Relaxed structures: Fm-3m Pt(100) on I4/m Nb4N5(001)

13 cells of Pt(100) on 2 of Nb4N5(001), with [05-1] along [110]; the film is strained by −3.2% and −3.2% in the plane and +4.6% along its normal. The learned potential PET-MAD placed the film on the substrate, for up to three pairs of terminations. DFT then relaxed up to 6 Å on each side of the interface, with the rest of the substrate held and the rest of the film rigid, and the same atoms of each slab alone.

The interface (N60Nb48Pt78), relaxed in r2SCAN+rVV10:
186
Lattice="6.8657 6.8657 0 -6.8657 6.8657 0 0 0 38.4" pbc="T T F"
N -3.431 3.431 7.464
N -3.431 10.297 7.464
N 0.688 2.153 7.602
N -0.681 4.706 7.601
N -4.709 6.18 7.603
N 2.157 6.18 7.603
N -2.16 7.548 7.603
N 4.706 7.548 7.603
N 0.688 9.019 7.602
N -0.681 11.572 7.601
Nb -1.376 2.652 7.793
Nb 1.38 4.209 7.796
Nb -2.656 5.482 7.797
Nb 4.21 5.482 7.797
Nb -4.21 8.245 7.792
Nb 2.656 8.245 7.792
Nb -1.376 9.518 7.793
Nb 1.38 11.075 7.796
Nb 0.677 1.942 9.783
N -1.384 2.782 9.757
N 1.382 4.081 9.76
Nb -0.676 4.92 9.779
N -2.781 5.483 9.759
N 4.085 5.483 9.759
Nb -4.92 6.186 9.782
Nb 1.946 6.186 9.782
N -6.864 6.863 9.812
N 0.001 6.863 9.812
Nb -1.946 7.544 9.786
Nb 4.92 7.544 9.786
N -4.084 8.248 9.758
N 2.782 8.248 9.758
Nb 0.677 8.808 9.783
N -1.384 9.647 9.757
N 1.382 10.947 9.76
Nb -0.676 11.785 9.779
N 0.649 2.121 11.927
Nb -1.478 2.711 11.911
N -3.431 3.43 11.928
Nb 1.478 4.153 11.914
N -0.651 4.746 11.925
Nb -2.715 5.386 11.912
Nb 4.15 5.386 11.912
N -4.752 6.22 11.927
N 2.114 6.22 11.927
N -2.116 7.51 11.927
N 4.749 7.51 11.927
Nb -4.152 8.34 11.912
Nb 2.713 8.34 11.912
N 0.649 8.987 11.927
Nb -1.478 9.576 11.911
N -3.431 10.296 11.928
Nb 1.478 11.019 11.914
N -0.651 11.612 11.925
N -1.303 2.794 14.002
N 1.321 4.071 14.022
N -2.795 5.543 14.021
N 4.069 5.56 14.002
N -4.07 8.171 14.002
N 2.794 8.187 14.022
N -1.321 9.659 14.022
N 1.303 10.935 14.002
Nb 0.745 1.934 14.089
Nb -0.719 4.91 14.136
Nb -4.929 6.121 14.089
Nb 1.955 6.148 14.138
N -0.001 6.865 14.095
N 6.865 6.865 14.074
Nb -1.958 7.583 14.138
Nb 4.927 7.609 14.09
Nb 0.717 8.818 14.137
Nb -0.746 11.795 14.088
Nb -1.479 2.717 16.116
N 3.432 3.431 16.15
Nb 4.148 5.39 16.117
Nb -4.15 8.337 16.116
N 3.43 10.298 16.149
Nb 1.474 11.016 16.115
N 0.669 2.138 16.241
Nb 1.497 4.137 16.153
Nb -2.728 5.369 16.152
N -4.728 6.196 16.243
N 4.726 7.535 16.241
Nb 2.726 8.359 16.153
Nb -1.498 9.593 16.154
N -0.671 11.592 16.241
N -0.623 4.761 16.269
N 2.102 6.242 16.271
N -2.102 7.487 16.27
N 0.622 8.97 16.27
N -1.247 2.736 18.161
N 4.127 5.621 18.161
N 6.865 6.865 18.201
N -4.128 8.111 18.163
N 1.245 10.994 18.162
N 1.347 4.111 18.387
Nb -0.848 4.733 18.374
N -2.754 5.517 18.387
Nb 2.125 6.019 18.378
N 0 6.864 18.417
Nb -2.13 7.711 18.374
N 2.753 8.213 18.388
Nb 0.846 8.996 18.376
N -1.348 9.618 18.388
Nb 0.721 1.959 18.527
Nb -4.905 6.143 18.531
Nb 4.903 7.586 18.531
Nb -0.723 11.77 18.529
Pt 2.087 3.667 20.36
Pt -3.199 4.781 20.362
Pt 3.203 8.953 20.361
Pt -2.085 10.069 20.361
Pt 0.003 6.868 20.469
Pt -0.992 1.607 20.832
Pt 5.261 5.873 20.834
Pt -5.258 7.862 20.834
Pt 0.996 12.126 20.835
Pt -0.5 4.21 20.899
Pt 2.66 6.365 20.9
Pt -2.655 7.37 20.9
Pt 0.504 9.525 20.9
Pt -2.17 3.168 22.734
Pt 3.7 4.696 22.736
Pt -3.698 9.037 22.737
Pt 2.171 10.566 22.739
Pt 1.074 5.296 22.802
Pt -1.569 5.794 22.802
Pt 1.572 7.939 22.803
Pt -1.071 8.437 22.803
Pt 0.002 0.002 22.918
Pt 0.555 2.654 22.874
Pt -4.211 6.313 22.874
Pt 4.214 7.421 22.874
Pt -0.553 11.079 22.874
Pt -0.526 4.236 24.833
Pt 2.632 6.34 24.834
Pt -2.629 7.393 24.834
Pt 0.528 9.497 24.834
Pt -1.067 1.601 24.882
Pt 2.127 3.711 24.858
Pt -3.155 4.74 24.858
Pt 5.267 5.798 24.882
Pt 0.001 6.866 24.877
Pt -5.265 7.935 24.883
Pt 3.157 8.993 24.858
Pt -2.125 10.023 24.858
Pt 1.07 12.133 24.883
Pt 0.001 0 26.909
Pt 0.529 2.641 26.909
Pt -2.112 3.169 26.909
Pt 3.698 4.753 26.909
Pt 1.057 5.281 26.909
Pt -1.584 5.81 26.909
Pt -4.224 6.338 26.909
Pt 4.226 7.394 26.909
Pt 1.585 7.922 26.909
Pt -1.056 8.45 26.909
Pt -3.696 8.978 26.909
Pt 2.113 10.563 26.909
Pt -0.527 11.091 26.909
Pt -1.057 1.583 28.962
Pt 2.112 3.696 28.962
Pt -0.529 4.224 28.962
Pt -3.169 4.752 28.962
Pt 5.281 5.808 28.962
Pt 2.64 6.336 28.962
Pt 0 6.864 28.962
Pt -2.641 7.392 28.962
Pt -5.282 7.92 28.962
Pt 3.168 8.977 28.962
Pt 0.528 9.505 28.962
Pt -2.113 10.033 28.962
Pt 1.056 12.145 28.962
Pt 0.53 2.638 30.967
Pt -2.111 3.166 30.967
Pt 3.698 4.75 30.967
Pt 1.058 5.279 30.967
Pt -1.583 5.807 30.967
Pt -4.223 6.335 30.967
Pt -6.864 6.863 30.967
Pt 4.226 7.391 30.967
Pt 1.586 7.919 30.967
Pt -1.055 8.447 30.967
Pt -3.695 8.975 30.967
Pt 2.114 10.56 30.967
Pt -0.527 11.088 30.967

The strained slab of Fm-3m Pt(100) alone (Pt78), relaxed in r2SCAN+rVV10:
78
Lattice="6.8657 6.8657 0 -6.8657 6.8657 0 0 0 24" pbc="T T F"
Pt -1.06 1.584 6.917
Pt 2.109 3.696 6.918
Pt -0.531 4.225 6.918
Pt -3.172 4.753 6.918
Pt 5.279 5.809 6.918
Pt 2.637 6.337 6.918
Pt -0.003 6.865 6.918
Pt -2.644 7.393 6.918
Pt -5.285 7.921 6.918
Pt 3.165 8.978 6.918
Pt 0.524 9.506 6.918
Pt -2.116 10.034 6.918
Pt 1.053 12.146 6.918
Pt 0.524 2.639 8.922
Pt -2.116 3.167 8.922
Pt 3.693 4.752 8.922
Pt 1.053 5.28 8.922
Pt -1.588 5.808 8.922
Pt -4.228 6.336 8.922
Pt 6.862 6.864 8.922
Pt 4.222 7.392 8.922
Pt 1.581 7.92 8.922
Pt -1.06 8.448 8.922
Pt -3.7 8.977 8.922
Pt 2.109 10.561 8.922
Pt -0.532 11.089 8.922
Pt -1.06 1.581 10.963
Pt 2.109 3.693 10.963
Pt -0.531 4.222 10.963
Pt -3.172 4.75 10.963
Pt 5.278 5.806 10.963
Pt 2.638 6.334 10.963
Pt -0.003 6.862 10.963
Pt -2.644 7.391 10.963
Pt -5.285 7.919 10.963
Pt 3.166 8.975 10.963
Pt 0.525 9.503 10.963
Pt -2.116 10.031 10.963
Pt 1.053 12.144 10.963
Pt 0.526 2.635 13.02
Pt -2.115 3.163 13.02
Pt 3.694 4.748 13.02
Pt 1.054 5.276 13.02
Pt -1.587 5.804 13.02
Pt -4.228 6.332 13.02
Pt 4.222 7.388 13.02
Pt 1.582 7.917 13.02
Pt -1.059 8.445 13.02
Pt -3.699 8.973 13.02
Pt 2.11 10.557 13.02
Pt -0.531 11.085 13.02
Pt -0.003 13.726 13.02
Pt -1.06 1.577 15.073
Pt 2.109 3.69 15.073
Pt -0.532 4.218 15.073
Pt -3.172 4.746 15.073
Pt 5.278 5.802 15.073
Pt 2.637 6.33 15.073
Pt -0.004 6.859 15.073
Pt -2.644 7.387 15.073
Pt -5.285 7.915 15.073
Pt 3.165 8.971 15.073
Pt 0.524 9.499 15.073
Pt -2.116 10.027 15.073
Pt 1.053 12.14 15.073
Pt 0.526 2.632 17.078
Pt -2.114 3.16 17.078
Pt 3.695 4.745 17.078
Pt 1.054 5.273 17.078
Pt -1.586 5.801 17.078
Pt -4.227 6.329 17.078
Pt 4.223 7.385 17.078
Pt 1.583 7.914 17.078
Pt -1.058 8.442 17.078
Pt -3.699 8.97 17.078
Pt 2.111 10.554 17.078
Pt -0.53 11.082 17.078
Pt -0.002 13.723 17.078
